Relaxed point defects in GaGePt2Se8 (C2/m)

Each is one defect in a periodic cell, named by the atoms that it adds and removes. Nearby atoms may have rearranged, and its site needn't be the most stable one. Unless it was free, the lattice is the bulk crystal's, which may come from another functional.

One Se vacancy (Ga6Ge6Pt12Se47), relaxed in r2SCAN+D4:
71
Lattice="0.0035 0 -10.6558 12.7903 0 -10.596 -6.3899 -11.1719 -10.6858" pbc="T T T"
Se 4.253 -11.158 -27.948
Pt 3.213 -9.305 -26.615
Ge 6.43 -7.443 -26.603
Se 5.322 -9.296 -25.196
Se 7.42 -9.294 -22.717
Se 7.503 -5.611 -22.658
Se -2.143 -11.159 -22.623
Se 4.167 -7.452 -22.583
Se 10.623 -3.738 -22.565
Se 1.029 -9.328 -22.537
Ge 6.329 -7.439 -21.27
Pt 3.186 -5.573 -21.254
Pt 3.152 -9.318 -21.23
Ga 6.383 -3.777 -21.242
Pt 9.594 -1.889 -21.234
Se -4.223 -11.11 -20.049
Se 5.25 -9.305 -19.859
Se 2.125 -7.444 -19.911
Se 8.55 -3.749 -19.912
Se 5.249 -5.6 -19.84
Se 11.653 -1.882 -19.822
Se -5.244 -9.296 -17.387
Se 1.138 -9.318 -17.365
Se 1.138 -5.565 -17.391
Se 7.545 -5.618 -17.374
Se 7.53 -1.85 -17.354
Se -2.133 -11.131 -17.323
Se -2.129 -7.469 -17.332
Se 4.243 -7.456 -17.282
Se 4.252 -3.727 -17.322
Se 10.631 -3.71 -17.275
Ga -6.362 -11.169 -16.003
Pt -3.173 -9.305 -15.971
Ga 0.013 -7.43 -15.976
Pt 3.216 -5.581 -15.987
Ga 6.416 -3.743 -15.971
Pt 9.607 -1.857 -15.95
Ge 6.406 -0.009 -15.943
Se -4.194 -7.431 -14.674
Se 2.201 -3.697 -14.687
Se -1.099 -9.318 -14.567
Se 2.179 -7.435 -14.643
Se 5.288 -5.602 -14.569
Se -1.092 -5.544 -14.605
Se 8.582 -3.741 -14.641
Se 5.295 -1.871 -14.579
Se 8.58 0.001 -14.62
Se 11.683 -1.865 -14.539
Se 1.15 -5.507 -12.081
Se 7.55 -1.93 -12.063
Se -2.143 -7.473 -11.963
Se 1.113 -1.869 -12.03
Se 4.233 -3.723 -11.933
Se 10.573 -0.001 -11.91
Pt -3.298 -9.31 -10.777
Ga 0.067 -7.253 -10.76
Ge 6.478 -0.22 -10.755
Pt -3.206 -5.608 -10.658
Ge -0.009 -3.696 -10.623
Pt 3.195 -1.844 -10.626
Ga 12.731 -0.014 -10.593
Se -4.224 -7.512 -9.398
Se 2.165 -3.703 -9.286
Se -1.137 -5.621 -9.246
Se 5.261 -1.796 -9.216
Se 8.541 -0.026 -9.237
Se 1.14 -1.848 -6.746
Pt -3.168 -5.586 -5.366
Ge 0.018 -3.7 -5.348
Pt 3.222 -1.853 -5.345
Se 2.19 -0.012 -3.977
